Relaxed structures from a DFT study of C at the Σ3 (110) twist grain boundary in bcc Mo

They can include metastable forms and reference structures, such as a clean host or a free molecule. Learned potentials proposed many of the starting structures, and made any amorphous part.

A periodic cell (1 C and 156 Mo atoms), relaxed in r2SCAN with the first 24 atoms held:
157
Lattice="7.7178 5.4573 0 -7.7178 5.4573 0 -1.2939 -1.0299 29.1011" pbc="T T T"
Mo -3.859 4.106 0.008
Mo 3.859 4.106 0.008
Mo -3.859 6.834 0.008
Mo 3.859 6.834 0.008
Mo -1.278 2.285 0.075
Mo 1.276 3.164 0.08
Mo -1.278 5.014 0.075
Mo 6.44 5.014 0.075
Mo -6.442 5.892 0.08
Mo 1.276 5.893 0.08
Mo -1.278 7.742 0.075
Mo 1.276 8.621 0.08
Mo -3.873 1.317 26.81
Mo 1.288 2.204 26.816
Mo -3.873 4.046 26.81
Mo 3.845 4.046 26.81
Mo -6.43 4.932 26.816
Mo 1.288 4.933 26.816
Mo -3.873 6.774 26.81
Mo 1.288 7.661 26.816
Mo -1.293 0.379 26.88
Mo -1.293 3.108 26.88
Mo -1.293 5.836 26.88
Mo -1.293 8.565 26.88
Mo 0.004 1.358 2.279
Mo 2.579 2.272 2.266
Mo -2.569 3.176 2.266
Mo 0.003 4.085 2.279
Mo -5.138 5.001 2.266
Mo 2.579 5.001 2.265
Mo -2.569 5.904 2.266
Mo 5.148 5.904 2.268
Mo 0.005 6.814 2.28
Mo 2.579 7.729 2.266
Mo -2.569 8.633 2.265
Mo 0.004 9.543 2.279
Mo -1.28 2.265 4.491
Mo 1.295 3.169 4.49
Mo -3.849 4.082 4.483
Mo 3.868 4.084 4.485
Mo -1.281 4.994 4.491
Mo 6.438 4.998 4.488
Mo -6.421 5.9 4.487
Mo 1.296 5.896 4.488
Mo -3.85 6.813 4.482
Mo 3.869 6.813 4.483
Mo -1.281 7.723 4.487
Mo 1.298 8.63 4.486
Mo 0.012 1.353 6.718
Mo 2.586 2.257 6.714
Mo -2.562 3.171 6.721
Mo 0.009 4.071 6.716
Mo -5.123 4.998 6.704
Mo 2.589 4.979 6.709
Mo -2.566 5.893 6.712
Mo 5.154 5.897 6.717
Mo 0.015 6.811 6.702
Mo 2.593 7.72 6.71
Mo -2.571 8.627 6.709
Mo 0.015 9.542 6.705
Mo 3.863 4.061 8.949
Mo -1.273 4.985 8.935
Mo 6.44 4.988 8.935
Mo -6.414 5.896 8.945
Mo 1.321 5.872 8.901
Mo 3.877 6.798 8.943
Mo -1.293 7.729 8.897
Mo 1.33 8.663 8.89
Mo -1.275 2.256 8.958
Mo 1.295 3.153 8.954
Mo -3.832 4.081 8.961
Mo -3.851 6.796 8.95
Mo 0.128 6.95 10.936
Mo 0.007 1.319 11.166
Mo 2.584 2.231 11.191
Mo -2.577 3.112 11.196
Mo -0.018 4.071 11.193
Mo -5.132 4.968 11.172
Mo 2.584 4.957 11.173
Mo -2.538 5.86 11.228
Mo 5.144 5.851 11.172
Mo 2.614 7.702 11.162
Mo -2.569 8.601 11.163
Mo 0.012 9.553 11.151
C -0.681 5.832 12.336
Mo -1.283 2.119 13.385
Mo 1.277 3.076 13.412
Mo 3.844 4.024 13.449
Mo 6.436 4.91 13.377
Mo -6.44 5.817 13.383
Mo 1.215 5.786 13.368
Mo -1.255 7.656 13.356
Mo 1.275 8.558 13.369
Mo -3.935 3.986 13.468
Mo 3.831 6.733 13.456
Mo -3.883 6.758 13.47
Mo -1.456 4.649 13.702
Mo -0.003 1.296 15.707
Mo -2.584 2.267 15.743
Mo 5.13 4.976 15.745
Mo 2.563 5.86 15.742
Mo -0.022 6.762 15.718
Mo -0.015 9.483 15.682
Mo -5.165 3.118 15.764
Mo 2.596 3.12 15.774
Mo 0.027 4.021 15.762
Mo -5.178 5.862 15.776
Mo -2.589 7.696 15.753
Mo -2.676 4.994 15.897
Mo -1.3 0.403 17.951
Mo 1.275 2.223 17.975
Mo -1.299 3.129 17.974
Mo -3.888 4.035 17.999
Mo 3.852 4.047 17.963
Mo -6.453 4.953 17.966
Mo 1.284 4.951 17.973
Mo -1.292 5.865 17.995
Mo -3.881 6.789 18
Mo 3.851 6.776 17.964
Mo 1.264 7.677 17.954
Mo -1.3 8.593 17.956
Mo -0.015 1.311 20.177
Mo -2.582 2.221 20.183
Mo -5.163 3.127 20.187
Mo 2.559 3.132 20.191
Mo -0.01 4.038 20.183
Mo -2.584 4.953 20.192
Mo 5.137 4.954 20.179
Mo -5.161 5.858 20.189
Mo 2.561 5.857 20.178
Mo -0.012 6.771 20.178
Mo -2.582 7.686 20.184
Mo -0.014 9.498 20.174
Mo -1.296 0.398 22.414
Mo -3.867 1.31 22.406
Mo 1.273 2.214 22.409
Mo -1.295 3.125 22.416
Mo -3.869 4.039 22.409
Mo 3.851 4.042 22.407
Mo -6.447 4.944 22.409
Mo 1.274 4.944 22.408
Mo -1.295 5.857 22.416
Mo -3.868 6.77 22.41
Mo 1.274 7.671 22.405
Mo -1.295 8.585 22.414
Mo -0.01 1.307 24.626
Mo -2.578 2.212 24.623
Mo -5.155 3.126 24.614
Mo 2.564 3.126 24.614
Mo -7.728 4.035 24.623
Mo -0.01 4.035 24.625
Mo -2.579 4.94 24.626
Mo 5.14 4.94 24.624
Mo -5.154 5.855 24.614
Mo 2.564 5.855 24.613
Mo -0.011 6.764 24.626
Mo -2.578 7.669 24.625

A periodic cell (1 C and 156 Mo atoms), relaxed in r2SCAN with the first 24 atoms held:
157
Lattice="7.7178 5.4573 0 -7.7178 5.4573 0 -1.2939 -1.0299 29.1011" pbc="T T T"
Mo -3.859 4.106 0.008
Mo 3.859 4.106 0.008
Mo -3.859 6.834 0.008
Mo 3.859 6.834 0.008
Mo -1.278 2.285 0.075
Mo 1.276 3.164 0.08
Mo -1.278 5.014 0.075
Mo 6.44 5.014 0.075
Mo -6.442 5.892 0.08
Mo 1.276 5.893 0.08
Mo -1.278 7.742 0.075
Mo 1.276 8.621 0.08
Mo -3.873 1.317 26.81
Mo 1.288 2.204 26.816
Mo -3.873 4.046 26.81
Mo 3.845 4.046 26.81
Mo -6.43 4.932 26.816
Mo 1.288 4.933 26.816
Mo -3.873 6.774 26.81
Mo 1.288 7.661 26.816
Mo -1.293 0.379 26.88
Mo -1.293 3.108 26.88
Mo -1.293 5.836 26.88
Mo -1.293 8.565 26.88
Mo 0 1.361 2.282
Mo 2.575 2.276 2.269
Mo -2.574 3.18 2.269
Mo 0 4.09 2.283
Mo -5.143 5.004 2.269
Mo 2.575 5.005 2.269
Mo -2.574 5.908 2.269
Mo 5.144 5.909 2.269
Mo 0 6.819 2.283
Mo 2.575 7.733 2.269
Mo -2.574 8.637 2.269
Mo 0 9.547 2.283
Mo -1.288 2.275 4.495
Mo 1.287 3.178 4.494
Mo -3.859 4.091 4.489
Mo 3.859 4.091 4.489
Mo -1.288 5.003 4.495
Mo 6.43 5.003 4.494
Mo -6.43 5.907 4.494
Mo 1.288 5.907 4.494
Mo -3.859 6.82 4.488
Mo 3.859 6.819 4.488
Mo -1.288 7.732 4.495
Mo 1.287 8.635 4.494
Mo -0.001 1.362 6.72
Mo 2.575 2.271 6.722
Mo -2.577 3.181 6.719
Mo -0.001 4.091 6.72
Mo -5.143 5 6.72
Mo 2.575 4.999 6.721
Mo -2.576 5.911 6.72
Mo 5.141 5.911 6.721
Mo -0.001 6.819 6.72
Mo 2.574 7.728 6.721
Mo -2.577 8.639 6.719
Mo -0.001 9.547 6.72
Mo -1.289 2.275 8.947
Mo 1.285 3.178 8.944
Mo -1.29 5.003 8.945
Mo 6.428 5.003 8.945
Mo -6.433 5.905 8.945
Mo 1.285 5.906 8.947
Mo -1.29 7.732 8.948
Mo 1.285 8.635 8.944
Mo -3.861 4.09 8.951
Mo 3.857 4.09 8.952
Mo -3.861 6.819 8.951
Mo 3.857 6.818 8.951
Mo -0.002 1.362 11.158
Mo 2.571 2.274 11.17
Mo -2.575 3.177 11.167
Mo 0.001 4.093 11.16
Mo -5.148 5.001 11.168
Mo 2.572 4.999 11.172
Mo -2.575 5.91 11.172
Mo 5.142 5.904 11.17
Mo -0.002 6.819 11.156
Mo 2.57 7.726 11.171
Mo -2.577 8.636 11.172
Mo -0.005 9.546 11.16
Mo -1.28 2.292 13.36
Mo 1.274 3.162 13.368
Mo -3.862 4.077 13.416
Mo 3.856 4.077 13.435
Mo -1.264 5.031 13.353
Mo 6.441 5.023 13.364
Mo -6.441 5.894 13.364
Mo 1.274 5.898 13.389
Mo -3.864 6.816 13.427
Mo 3.86 6.795 13.425
Mo -1.278 7.744 13.386
Mo 1.26 8.611 13.354
Mo -0.002 1.315 15.654
Mo -2.575 2.203 15.723
Mo -5.112 3.138 15.672
Mo 2.561 3.134 15.74
Mo -0.01 4.028 15.658
Mo -2.61 4.919 15.669
Mo 5.15 4.921 15.732
Mo 2.599 5.845 15.734
Mo -5.149 5.851 15.73
Mo -0.003 6.775 15.725
Mo -2.606 7.668 15.728
Mo 0.008 9.516 15.659
Mo -1.277 0.375 17.94
Mo 1.27 2.231 17.942
Mo -1.278 3.057 17.935
Mo -3.861 4.029 17.947
Mo 3.857 4.029 17.949
Mo -6.446 5.005 17.937
Mo 1.256 4.98 17.933
Mo -1.585 5.652 17.928
C -0.004 6.761 17.913
Mo 1.579 7.867 17.928
Mo -1.264 8.542 17.935
Mo 3.92 6.722 17.95
Mo -3.924 6.795 17.951
Mo -0.004 6.76 20.119
Mo -0.005 1.303 20.174
Mo -2.565 2.202 20.178
Mo -5.123 3.135 20.229
Mo 2.553 3.141 20.163
Mo -0.022 4.024 20.164
Mo -2.6 4.928 20.228
Mo 5.157 4.922 20.164
Mo -5.159 5.86 20.178
Mo 2.586 5.853 20.168
Mo -2.592 7.667 20.169
Mo 0.012 9.497 20.163
Mo -1.287 0.385 22.404
Mo -3.856 1.295 22.407
Mo 1.276 2.214 22.398
Mo -1.288 3.115 22.418
Mo -3.863 4.034 22.42
Mo 3.856 4.033 22.394
Mo -6.442 4.941 22.412
Mo 1.272 4.946 22.387
Mo -1.291 5.851 22.41
Mo -3.869 6.771 22.406
Mo 1.278 7.662 22.403
Mo -1.285 8.568 22.393
Mo -0.008 1.304 24.626
Mo -2.574 2.204 24.622
Mo -5.152 3.121 24.612
Mo 2.563 3.128 24.609
Mo -7.727 4.031 24.62
Mo -0.006 4.034 24.62
Mo -2.576 4.937 24.623
Mo 5.144 4.93 24.62
Mo 2.565 5.849 24.609
Mo -5.154 5.854 24.611
Mo -0.007 6.761 24.618
Mo -2.576 7.666 24.62

A periodic cell (1 C and 156 Mo atoms), relaxed in r2SCAN with the first 24 atoms held:
157
Lattice="7.7178 5.4573 0 -7.7178 5.4573 0 -1.2939 -1.0299 29.1011" pbc="T T T"
Mo -3.859 4.106 0.008
Mo 3.859 4.106 0.008
Mo -3.859 6.834 0.008
Mo 3.859 6.834 0.008
Mo -1.278 2.285 0.075
Mo 1.276 3.164 0.08
Mo -1.278 5.014 0.075
Mo 6.44 5.014 0.075
Mo -6.442 5.892 0.08
Mo 1.276 5.893 0.08
Mo -1.278 7.742 0.075
Mo 1.276 8.621 0.08
Mo -3.873 1.317 26.81
Mo 1.288 2.204 26.816
Mo -3.873 4.046 26.81
Mo 3.845 4.046 26.81
Mo -6.43 4.932 26.816
Mo 1.288 4.933 26.816
Mo -3.873 6.774 26.81
Mo 1.288 7.661 26.816
Mo -1.293 0.379 26.88
Mo -1.293 3.108 26.88
Mo -1.293 5.836 26.88
Mo -1.293 8.565 26.88
Mo 0 1.359 2.284
Mo 2.574 2.275 2.27
Mo -2.575 3.18 2.269
Mo 0 4.089 2.283
Mo -5.142 5.005 2.271
Mo 2.576 5.004 2.27
Mo -2.572 5.909 2.27
Mo 5.145 5.907 2.269
Mo 0.001 6.82 2.284
Mo 2.575 7.734 2.27
Mo -2.573 8.636 2.271
Mo 0.001 9.547 2.284
Mo -1.288 2.271 4.494
Mo 1.289 3.177 4.493
Mo -3.858 4.093 4.491
Mo 3.86 4.089 4.491
Mo -1.288 5.004 4.494
Mo 6.427 4.998 4.498
Mo -6.429 5.905 4.497
Mo 1.29 5.91 4.494
Mo -3.858 6.82 4.494
Mo 3.86 6.82 4.488
Mo -1.287 7.734 4.498
Mo 1.291 8.641 4.497
Mo -0.007 1.353 6.717
Mo 2.573 2.268 6.72
Mo -2.578 3.178 6.711
Mo 0 4.09 6.703
Mo -5.137 5.01 6.737
Mo 2.578 5.003 6.713
Mo -2.574 5.913 6.718
Mo 5.14 5.904 6.725
Mo 0.007 6.828 6.717
Mo 2.578 7.734 6.726
Mo -2.582 8.629 6.735
Mo 0 9.548 6.73
Mo -1.295 2.262 8.944
Mo 1.261 3.193 8.896
Mo -1.262 4.988 8.897
Mo 1.295 5.918 8.943
Mo 3.859 6.819 8.947
Mo -3.842 4.082 8.958
Mo 3.842 4.098 8.958
Mo 6.417 4.982 8.958
Mo -6.449 5.913 8.954
Mo -3.86 6.819 9.002
Mo -1.27 7.725 8.955
Mo 1.3 8.655 8.957
Mo -0.065 1.329 11.174
Mo 2.279 2.466 11.199
Mo -2.583 3.117 11.189
Mo 0.001 4.092 11.178
Mo -5.125 5.032 11.191
Mo 2.583 5.062 11.19
Mo -2.28 5.714 11.198
Mo 5.133 5.889 11.186
C -3.861 6.818 11.213
Mo 0.065 6.854 11.173
Mo 2.584 7.747 11.187
Mo -2.595 8.602 11.193
Mo 0 9.549 11.175
Mo -1.285 2.275 13.395
Mo 6.426 4.991 13.387
Mo -6.463 5.904 13.397
Mo 1.287 5.909 13.401
Mo -3.858 6.804 13.403
Mo -1.253 7.737 13.392
Mo 1.293 8.65 13.393
Mo 1.252 3.195 13.456
Mo -3.847 4.063 13.47
Mo 3.852 4.091 13.47
Mo -1.248 4.988 13.452
Mo 3.86 6.806 13.473
Mo -0.006 1.306 15.698
Mo -0.006 4.045 15.708
Mo -5.14 5.837 15.741
Mo -0.002 6.783 15.7
Mo -2.585 7.673 15.736
Mo -0.004 9.501 15.692
Mo -2.583 2.219 15.758
Mo -5.14 3.103 15.762
Mo 2.592 3.092 15.775
Mo -2.6 4.96 15.77
Mo 5.131 4.952 15.755
Mo 2.575 5.832 15.765
Mo -1.289 0.389 17.956
Mo 1.281 2.212 17.953
Mo -1.29 3.119 17.957
Mo -3.865 4.031 17.962
Mo 3.858 4.027 17.963
Mo -6.439 4.943 17.953
Mo 1.281 4.944 17.957
Mo -1.291 5.852 17.954
Mo -3.862 6.758 17.968
Mo 3.856 6.758 17.965
Mo 1.28 7.674 17.956
Mo -1.288 8.578 17.953
Mo -0.006 1.302 20.169
Mo -2.575 2.216 20.174
Mo -5.151 3.118 20.175
Mo 2.566 3.118 20.175
Mo -0.006 4.031 20.168
Mo -2.574 4.944 20.176
Mo 5.143 4.944 20.176
Mo -5.151 5.846 20.172
Mo 2.567 5.845 20.173
Mo -0.006 6.761 20.169
Mo -2.575 7.672 20.173
Mo -0.006 9.488 20.167
Mo -1.291 0.391 22.405
Mo -3.863 1.304 22.401
Mo 1.278 2.207 22.4
Mo -1.291 3.12 22.407
Mo -3.863 4.033 22.401
Mo 3.855 4.033 22.401
Mo -6.44 4.937 22.401
Mo 1.277 4.937 22.401
Mo -1.291 5.849 22.407
Mo -3.863 6.762 22.401
Mo 1.278 7.665 22.399
Mo -1.291 8.578 22.408
Mo -0.008 1.304 24.622
Mo -2.576 2.207 24.62
Mo -5.153 3.122 24.61
Mo 2.566 3.122 24.61
Mo -7.725 4.032 24.62
Mo -0.008 4.032 24.62
Mo -2.576 4.936 24.621
Mo 5.142 4.936 24.621
Mo -5.152 5.851 24.61
Mo 2.565 5.851 24.609
Mo -0.008 6.761 24.622
Mo -2.576 7.664 24.621

A periodic cell (1 C and 155 Mo atoms), relaxed in r2SCAN with the first 24 atoms held:
156
Lattice="7.7178 5.4573 0 -7.7178 5.4573 0 -1.2939 -1.0299 29.1011" pbc="T T T"
Mo -3.859 4.106 0.008
Mo 3.859 4.106 0.008
Mo -3.859 6.834 0.008
Mo 3.859 6.834 0.008
Mo -1.278 2.285 0.075
Mo 1.276 3.164 0.08
Mo -1.278 5.014 0.075
Mo 6.44 5.014 0.075
Mo -6.442 5.892 0.08
Mo 1.276 5.893 0.08
Mo -1.278 7.742 0.075
Mo 1.276 8.621 0.08
Mo -3.873 1.317 26.81
Mo 1.288 2.204 26.816
Mo -3.873 4.046 26.81
Mo 3.845 4.046 26.81
Mo -6.43 4.932 26.816
Mo 1.288 4.933 26.816
Mo -3.873 6.774 26.81
Mo 1.288 7.661 26.816
Mo -1.293 0.379 26.88
Mo -1.293 3.108 26.88
Mo -1.293 5.836 26.88
Mo -1.293 8.565 26.88
Mo -0.009 1.387 2.289
Mo 2.567 2.301 2.277
Mo -2.583 3.206 2.275
Mo -0.009 4.115 2.289
Mo -5.151 5.03 2.277
Mo 2.566 5.03 2.276
Mo -2.583 5.934 2.276
Mo 5.136 5.935 2.276
Mo -0.009 6.844 2.288
Mo 2.567 7.758 2.277
Mo -2.582 8.663 2.277
Mo -0.008 9.572 2.288
Mo -1.303 2.323 4.508
Mo 1.273 3.227 4.505
Mo -3.875 4.138 4.502
Mo 3.844 4.14 4.499
Mo -1.304 5.052 4.507
Mo 6.415 5.051 4.507
Mo -6.446 5.954 4.505
Mo 1.271 5.955 4.508
Mo -3.875 6.867 4.502
Mo 3.843 6.867 4.502
Mo -1.303 7.78 4.506
Mo 1.272 8.684 4.507
Mo -0.025 1.435 6.736
Mo 2.551 2.343 6.735
Mo -2.6 3.253 6.737
Mo -0.027 4.162 6.742
Mo -5.168 5.07 6.742
Mo 2.549 5.073 6.741
Mo -2.597 5.98 6.738
Mo 5.119 5.982 6.735
Mo -0.025 6.891 6.74
Mo 2.551 7.8 6.742
Mo -2.599 8.71 6.737
Mo -0.024 9.617 6.738
Mo -1.321 2.37 8.971
Mo 1.249 3.278 8.965
Mo -3.891 4.184 8.98
Mo 3.826 4.186 8.965
Mo -1.321 5.097 8.975
Mo 6.401 5.101 8.964
Mo -6.464 6.002 8.962
Mo 1.252 6.006 8.972
Mo -3.893 6.914 8.97
Mo 3.825 6.915 8.976
Mo -1.319 7.823 8.977
Mo 1.251 8.725 8.976
Mo -0.036 1.484 11.181
Mo 2.512 2.403 11.171
Mo -2.61 3.302 11.217
Mo -0.046 4.217 11.203
Mo -5.18 5.12 11.199
Mo 2.528 5.115 11.2
Mo -2.609 6.017 11.208
Mo 5.106 6.024 11.187
Mo -0.054 6.916 11.218
Mo 2.535 7.841 11.206
Mo -2.606 8.763 11.178
Mo -0.031 9.671 11.189
Mo -3.95 6.982 13.309
Mo -1.313 2.429 13.385
Mo 1.209 3.338 13.414
Mo 3.83 4.189 13.432
Mo 6.41 5.181 13.387
Mo -6.469 6.033 13.421
Mo 1.234 6.042 13.413
Mo 3.826 6.889 13.448
Mo -1.295 7.954 13.413
Mo 1.24 8.754 13.412
Mo -3.925 4.132 13.503
Mo -1.446 5.198 13.591
C -3.156 5.614 14.795
Mo -0.022 1.274 15.693
Mo -2.591 2.117 15.747
Mo 2.578 2.973 15.729
Mo -0.029 4.019 15.696
Mo 5.134 4.847 15.727
Mo -5.034 5.676 15.712
Mo 2.567 5.696 15.746
Mo 0.022 6.721 15.75
Mo -2.575 7.421 15.707
Mo -0.012 9.459 15.716
Mo -5.142 2.959 15.781
Mo -1.284 0.308 17.941
Mo 1.288 2.123 17.919
Mo -1.306 3.06 17.912
Mo -3.854 3.939 17.946
Mo 3.873 3.929 17.924
Mo -6.429 4.863 17.943
Mo 1.287 4.851 17.944
Mo 3.869 6.664 17.946
Mo -1.285 8.499 17.947
Mo -1.277 5.766 17.956
Mo -3.833 6.648 17.958
Mo 1.29 7.59 17.956
Mo -0.004 1.245 20.146
Mo -2.564 2.146 20.163
Mo 2.581 3.045 20.152
Mo -5.14 3.055 20.153
Mo 0.008 3.957 20.158
Mo -2.565 4.873 20.163
Mo 5.151 4.876 20.163
Mo -5.147 5.788 20.161
Mo 2.578 5.775 20.15
Mo 0 6.694 20.153
Mo -2.57 7.608 20.166
Mo 0.002 9.425 20.156
Mo -1.286 0.348 22.393
Mo -3.86 1.261 22.387
Mo 1.284 2.164 22.392
Mo -1.286 3.076 22.398
Mo -3.857 3.99 22.386
Mo 3.859 3.99 22.389
Mo -6.433 4.892 22.386
Mo 1.281 4.894 22.386
Mo -1.289 5.803 22.392
Mo -3.858 6.717 22.394
Mo 1.284 7.62 22.392
Mo -1.284 8.533 22.395
Mo -0.005 1.281 24.616
Mo -2.574 2.185 24.615
Mo -5.151 3.099 24.604
Mo 2.566 3.1 24.602
Mo -7.725 4.011 24.617
Mo -0.005 4.011 24.615
Mo -2.573 4.912 24.616
Mo 5.144 4.914 24.615
Mo -5.151 5.826 24.605
Mo 2.568 5.826 24.608
Mo -0.004 6.739 24.616
Mo -2.574 7.64 24.616

A slab (1 C and 156 Mo atoms), relaxed in r2SCAN with the first 24 atoms held:
157
Lattice="7.7178 5.4573 0 -7.7178 5.4573 0 0 0 39.62" pbc="T T F"
Mo 1.286 2.173 17.513
Mo -3.873 4.019 17.513
Mo 3.845 4.019 17.513
Mo -6.432 4.901 17.513
Mo 1.286 4.902 17.513
Mo -3.873 6.747 17.513
Mo 3.845 6.748 17.513
Mo 1.286 7.63 17.513
Mo -1.294 3.096 17.575
Mo -1.294 5.824 17.575
Mo 6.424 5.825 17.575
Mo -1.294 8.553 17.575
Mo 2.565 3.096 19.814
Mo -5.153 5.824 19.814
Mo 2.565 5.825 19.814
Mo 2.565 8.553 19.814
Mo -0.017 2.171 19.882
Mo -2.57 4.021 19.882
Mo 5.148 4.021 19.882
Mo -0.017 4.9 19.882
Mo -2.57 6.75 19.882
Mo 5.148 6.75 19.882
Mo -0.017 7.628 19.882
Mo -0.017 10.357 19.882
Mo -0.007 1.278 6.501
Mo -2.579 2.185 6.501
Mo 2.566 3.096 6.501
Mo -0.007 4.007 6.501
Mo -2.579 4.913 6.501
Mo 5.139 4.913 6.501
Mo -5.152 5.824 6.501
Mo 2.566 5.825 6.501
Mo -0.007 6.735 6.501
Mo -2.579 7.642 6.501
Mo 2.566 8.553 6.501
Mo -0.007 9.464 6.501
Mo 1.279 2.186 8.619
Mo -1.293 3.096 8.621
Mo -3.866 4.005 8.619
Mo 3.852 4.005 8.619
Mo -6.438 4.915 8.619
Mo 1.279 4.915 8.619
Mo -1.293 5.825 8.621
Mo 6.425 5.824 8.621
Mo -3.866 6.734 8.619
Mo 3.852 6.734 8.619
Mo 1.279 7.644 8.619
Mo -1.293 8.553 8.621
Mo -0.008 1.276 10.858
Mo -2.578 2.186 10.858
Mo 2.566 3.096 10.859
Mo -0.008 4.005 10.858
Mo -2.578 4.915 10.858
Mo 5.139 4.915 10.858
Mo -5.152 5.825 10.859
Mo 2.566 5.824 10.859
Mo -0.008 6.734 10.858
Mo -2.578 7.644 10.858
Mo 2.566 8.553 10.859
Mo -0.008 9.462 10.858
Mo 1.278 2.183 13.091
Mo -1.293 3.096 13.097
Mo -3.864 4.008 13.091
Mo 3.854 4.008 13.091
Mo -6.44 4.912 13.091
Mo 1.278 4.912 13.091
Mo -1.293 5.825 13.097
Mo 6.425 5.824 13.097
Mo -3.864 6.737 13.091
Mo 3.853 6.737 13.091
Mo 1.278 7.641 13.091
Mo -1.293 8.553 13.097
Mo -0.009 1.279 15.316
Mo -2.578 2.184 15.316
Mo 2.565 3.096 15.305
Mo -0.009 4.008 15.316
Mo -2.578 4.912 15.316
Mo 5.14 4.913 15.316
Mo -5.152 5.824 15.305
Mo 2.565 5.824 15.305
Mo -0.009 6.736 15.316
Mo -2.578 7.641 15.316
Mo 2.566 8.553 15.305
Mo -0.009 9.465 15.316
Mo 1.281 1.28 22.076
Mo -1.293 3.096 22.088
Mo 1.282 4.008 22.079
Mo -3.869 4.913 22.077
Mo 3.85 4.912 22.076
Mo -1.294 5.824 22.093
Mo 6.424 5.824 22.091
Mo 1.281 6.737 22.077
Mo -3.868 7.642 22.079
Mo 3.85 7.642 22.081
Mo -1.293 8.553 22.088
Mo 1.281 9.465 22.079
Mo -0.005 2.183 24.304
Mo 2.565 3.095 24.298
Mo -2.581 4.008 24.309
Mo 5.137 4.008 24.309
Mo -0.005 4.911 24.304
Mo -5.152 5.825 24.298
Mo 2.566 5.823 24.302
Mo -2.581 6.738 24.305
Mo 5.137 6.735 24.305
Mo -0.005 7.642 24.308
Mo 2.566 8.553 24.298
Mo -0.005 10.37 24.304
Mo 1.281 1.276 26.543
Mo -1.295 3.095 26.534
Mo 1.28 4.001 26.54
Mo -3.865 4.916 26.533
Mo 3.849 4.91 26.535
Mo -1.291 5.828 26.532
Mo 6.425 5.825 26.541
Mo 1.281 6.733 26.529
Mo -3.868 7.644 26.541
Mo 3.849 7.64 26.532
Mo -1.291 8.558 26.535
Mo 1.282 9.464 26.54
Mo -2.579 4.006 28.739
Mo -0.003 2.179 28.778
Mo 2.56 3.088 28.776
Mo 5.139 4.005 28.772
Mo -0.003 4.913 28.755
Mo -5.156 5.83 28.776
Mo 2.564 5.817 28.762
Mo -2.576 6.744 28.759
Mo 5.137 6.724 28.759
Mo -0.005 7.649 28.764
Mo 2.562 8.553 28.753
Mo -0.001 10.378 28.777
Mo 1.28 1.276 31.037
Mo -1.319 3.112 30.956
Mo 1.269 4.001 31.022
Mo -3.838 4.897 30.957
Mo 3.839 4.886 31.004
Mo -1.281 5.844 31.002
Mo 6.417 5.825 31.027
Mo 1.28 6.734 30.977
Mo -3.857 7.641 31.027
Mo 3.84 7.623 31.002
Mo -1.279 8.581 31.003
Mo 1.291 9.466 31.022
Mo 2.53 3.039 33.127
Mo 0.014 5.023 33.131
Mo 5.029 6.643 33.136
Mo -2.47 6.826 33.136
Mo 2.546 8.443 33.131
Mo 0.03 10.427 33.127
Mo -0.335 2.406 33.191
Mo -2.579 4.006 33.18
Mo 5.138 4.005 33.192
Mo -4.824 5.603 33.191
Mo 2.556 5.806 33.176
Mo 0.004 7.66 33.176
C 1.28 1.276 33.494
